Relaxed point defects in Mg2TeSe (R3m)

Each is one defect in a periodic cell, named by the atoms that it adds and removes. Nearby atoms may have rearranged, and its site needn't be the most stable one. Unless it was free, the lattice is the bulk crystal's, which may come from another functional.

N in place of one Te atom (Mg24NSe12Te11, charge +1), loosely relaxed in r2SCAN+rVV10:
48
Lattice="-8.7358 2.5218 -7.1566 -2.1839 -8.8263 -7.1566 -10.9197 1.2609 7.1566" pbc="T T T"
Se -9.915 -5.724 -12.285
Mg -10.743 -3.535 -10.99
Te -4.319 -7.596 -8.221
Te -15.661 -3.817 -8.192
Te -11.026 -3.838 -8.235
Te -6.506 -3.758 -8.183
Te -8.736 0.061 -8.22
Mg -13.37 -4.993 -7.258
Mg -8.716 -5.029 -7.28
Mg -10.944 -1.261 -7.21
Mg -4.351 -5.072 -7.127
Mg -15.344 -1.294 -7.126
Mg -6.569 -1.234 -7.126
Mg -18.059 -4.846 -6.942
N -19.912 -3.93 -6.816
Se -13.087 -5.079 -4.668
Se -8.664 -5.001 -4.69
Mg -10.847 -6.263 -4.633
Se -4.341 -5.073 -4.554
Se -10.95 -1.37 -4.628
Se -6.566 -1.222 -4.553
Se -13.217 2.553 -4.63
Se -17.243 -4.98 -4.508
Se -15.205 -1.217 -4.544
Se -19.486 -1.093 -4.507
Mg -15.213 -6.371 -3.851
Mg -4.411 -2.545 -3.854
Mg -6.541 -6.292 -3.795
Mg -13.117 -2.618 -3.782
Mg -17.38 -2.468 -3.787
Mg -8.721 -2.517 -3.791
Mg -15.379 1.295 -3.786
Mg -6.249 1.292 -3.832
Mg -11.552 0.898 -3.688
Te -4.436 -2.562 -1.071
Te -10.968 1.236 -1.063
Te -6.655 1.202 -1.076
Te -8.952 -2.827 -1.032
Te -13.002 -2.674 -0.99
Te -15.372 1.424 -0.993
Mg -12.836 -7.409 -0.359
Mg -8.828 -0.255 -0.102
Mg -4.383 -0.022 -0.056
Mg -13.204 -0.056 -0.017
Mg -11.042 -4.393 0.217
Se -8.76 0.032 2.488
Se -13.153 -0.026 2.551
Mg -10.943 -1.161 3.306

N in place of one Te atom (Mg24NSe12Te11, charge +3, atomic moments summing to 1.2 μB), loosely relaxed in r2SCAN+rVV10:
48
Lattice="-8.7358 2.5218 -7.1566 -2.1839 -8.8263 -7.1566 -10.9197 1.2609 7.1566" pbc="T T T"
Se -10 -5.773 -12.245
Mg -10.739 -3.571 -10.922
Te -4.324 -7.574 -8.262
Te -8.721 0.047 -8.266
Te -15.717 -3.961 -8.215
Te -10.958 -3.872 -8.193
Te -6.294 -3.632 -8.137
Mg -13.322 -5.022 -7.256
Mg -8.574 -4.953 -7.263
Mg -10.963 -1.281 -7.246
Mg -15.465 -1.368 -7.072
Mg -4.295 -5.141 -7.015
Mg -6.602 -1.145 -7.016
Mg -18.157 -4.85 -6.829
N -20 -3.979 -6.748
Mg -10.813 -6.245 -4.705
Se -13.08 -5.092 -4.686
Se -8.621 -4.977 -4.69
Se -10.93 -1.347 -4.676
Se -13.182 2.556 -4.676
Se -4.308 -5.086 -4.486
Se -17.27 -4.972 -4.457
Se -15.216 -1.224 -4.536
Se -6.562 -1.188 -4.486
Se -19.493 -1.118 -4.456
Mg -15.209 -6.37 -3.898
Mg -6.537 -6.313 -3.854
Mg -13.077 -2.616 -3.924
Mg -8.737 -2.506 -3.852
Mg -15.356 1.327 -3.928
Mg -4.42 -2.55 -3.844
Mg -11.481 0.936 -3.76
Mg -6.28 1.312 -3.767
Mg -17.373 -2.464 -3.749
Te -9.1 -2.81 -1.057
Te -12.88 -2.676 -1.067
Te -4.534 -2.618 -1.06
Te -10.994 1.219 -1.104
Te -15.315 1.537 -1.071
Te -6.657 1.27 -1.039
Mg -12.891 -7.439 -0.377
Mg -8.831 -0.205 -0.1
Mg -4.413 -0.028 -0.09
Mg -13.2 -0.049 -0.002
Mg -11.098 -4.469 0.328
Se -13.177 -0.036 2.544
Se -8.766 0.043 2.47
Mg -10.943 -1.156 3.254

N in place of one Te atom (Mg24NSe12Te11, charge +2, atomic moments summing to 0.6 μB), loosely relaxed in r2SCAN+rVV10:
48
Lattice="-8.7358 2.5218 -7.1566 -2.1839 -8.8263 -7.1566 -10.9197 1.2609 7.1566" pbc="T T T"
Se -9.976 -5.761 -12.271
Mg -10.734 -3.571 -10.955
Te -4.319 -7.578 -8.255
Te -8.72 0.05 -8.256
Te -15.722 -3.872 -8.201
Te -10.979 -3.858 -8.208
Te -6.375 -3.681 -8.151
Mg -13.361 -4.992 -7.267
Mg -8.629 -4.982 -7.256
Mg -10.948 -1.259 -7.234
Mg -4.315 -5.114 -7.05
Mg -15.379 -1.316 -7.101
Mg -6.587 -1.179 -7.05
Mg -18.123 -4.848 -6.887
N -19.964 -3.959 -6.787
Mg -10.829 -6.253 -4.686
Se -13.084 -5.08 -4.688
Se -8.64 -4.988 -4.685
Se -10.934 -1.36 -4.655
Se -13.195 2.558 -4.653
Se -4.322 -5.081 -4.504
Se -17.263 -4.97 -4.485
Se -15.207 -1.219 -4.541
Se -6.561 -1.202 -4.503
Se -19.491 -1.112 -4.488
Mg -15.213 -6.364 -3.886
Mg -13.094 -2.613 -3.851
Mg -15.363 1.311 -3.857
Mg -6.539 -6.304 -3.816
Mg -17.374 -2.462 -3.772
Mg -8.728 -2.511 -3.814
Mg -4.41 -2.546 -3.829
Mg -6.275 1.316 -3.796
Mg -11.508 0.92 -3.737
Te -4.474 -2.582 -1.052
Te -10.994 1.221 -1.082
Te -6.653 1.247 -1.05
Te -9.026 -2.859 -1.045
Te -12.966 -2.676 -1.025
Te -15.358 1.468 -1.032
Mg -12.865 -7.427 -0.379
Mg -8.826 -0.253 -0.112
Mg -4.385 -0.024 -0.077
Mg -13.229 -0.065 -0.006
Mg -11.08 -4.44 0.267
Se -13.164 -0.03 2.548
Se -8.758 0.035 2.466
Mg -10.938 -1.162 3.267

N in place of one Te atom (Mg48NSe24Te23, charge -1), relaxed in r2SCAN+rVV10:
96
Lattice="4.3679 -12.609 -7.1566 8.7358 -10.0872 7.1566 -10.9197 -11.3481 0" pbc="T T T"
Mg 4.347 -12.605 -7.145
Se -2.113 -16.351 -4.769
Se 0.003 -12.684 -4.752
Se 2.112 -16.348 -4.745
Se -2.189 -23.964 -4.558
Se -4.352 -20.159 -4.579
Se -0.016 -20.176 -4.578
Se 6.519 -16.389 -4.566
Se 4.362 -12.611 -4.561
Se 2.184 -8.845 -4.573
Mg -4.277 -17.601 -3.933
Mg -0.004 -17.613 -3.893
Mg 4.271 -17.607 -3.887
Mg -2.149 -13.888 -3.902
Mg 2.143 -13.888 -3.858
Mg 0.001 -10.182 -3.896
Mg -4.386 -25.218 -3.799
Mg 0.007 -25.221 -3.834
Mg -6.539 -21.434 -3.818
Mg -2.19 -21.436 -3.797
Mg 2.176 -21.435 -3.844
Te 2.161 -29.037 -1.05
Te 2.177 -21.45 -1.051
Te -0.016 -17.669 -1.087
Te -4.361 -17.644 -1.116
Te 4.377 -17.635 -1.053
Te -2.202 -13.869 -1.094
Te -4.375 -10.074 -1.053
Te 0.029 -10.082 -1.061
Te 2.18 -6.302 -1.051
Te 4.52 -25.264 -1.038
Te 0.051 -25.238 -1.043
Te -2.249 -21.487 -0.99
Te 6.655 -21.543 -1.025
Te 10.808 -21.548 -1.004
Te 8.735 -17.66 -1.042
Te -6.616 -13.872 -1.041
Te 2.188 -13.872 -1.043
Te 6.549 -13.881 -1.003
Te 4.36 -10.103 -1.017
Te -2.224 -6.156 -1.014
Mg 7.097 -26.164 -0.27
Mg 8.73 -23.328 -0.256
Mg -2.735 -3.464 -0.251
Mg 4.428 -30.184 0.001
Mg -2.162 -26.482 0.039
Mg 2.285 -26.486 -0.009
Mg -0.016 -22.707 0.029
Mg 4.391 -22.719 -0.023
Mg 6.558 -18.984 -0.002
Mg 10.894 -18.998 0.012
Mg -6.54 -18.908 0.012
Mg -2.203 -18.928 0.006
Mg 2.185 -18.908 -0.003
Mg -4.391 -15.13 -0.012
Mg -0.015 -15.14 -0.007
Mg -6.564 -11.34 0.022
Mg -2.171 -11.342 -0.012
Mg -4.376 -7.528 -0.01
Mg -0.055 -7.521 -0.006
Mg 2.08 -3.773 0.019
Mg 4.357 -15.11 0.133
Mg 2.198 -11.371 0.128
Mg 6.477 -11.394 0.174
Se 2.208 -26.476 2.565
Se -0.018 -22.702 2.6
Se 4.367 -22.702 2.561
Se -2.208 -18.92 2.579
Se 2.171 -18.907 2.573
Se 6.556 -18.926 2.577
Se -4.381 -15.134 2.563
Se -0.005 -15.13 2.568
Se 8.736 -15.133 2.606
Se -2.177 -11.355 2.562
Se -0.015 -7.551 2.575
Se 4.363 -7.566 2.583
Se 4.367 -15.042 2.71
Se 2.264 -11.39 2.705
Se 6.462 -11.4 2.741
Mg 0.013 -27.746 3.314
Mg 2.184 -23.954 3.32
Mg -0.014 -20.172 3.333
Mg 4.362 -20.177 3.309
Mg -6.575 -16.395 3.326
Mg -2.187 -16.394 3.317
Mg 2.206 -16.376 3.344
Mg 0.03 -12.593 3.341
Mg -2.22 -23.947 3.386
Mg -4.381 -20.209 3.379
Mg 6.522 -16.392 3.362
Mg 2.165 -8.85 3.353
Mg 4.365 -12.612 4.112
Te -0.005 -20.132 6.123
Te 2.224 -16.238 6.122
N 4.366 -12.609 6.16
Te 8.58 -12.63 6.161
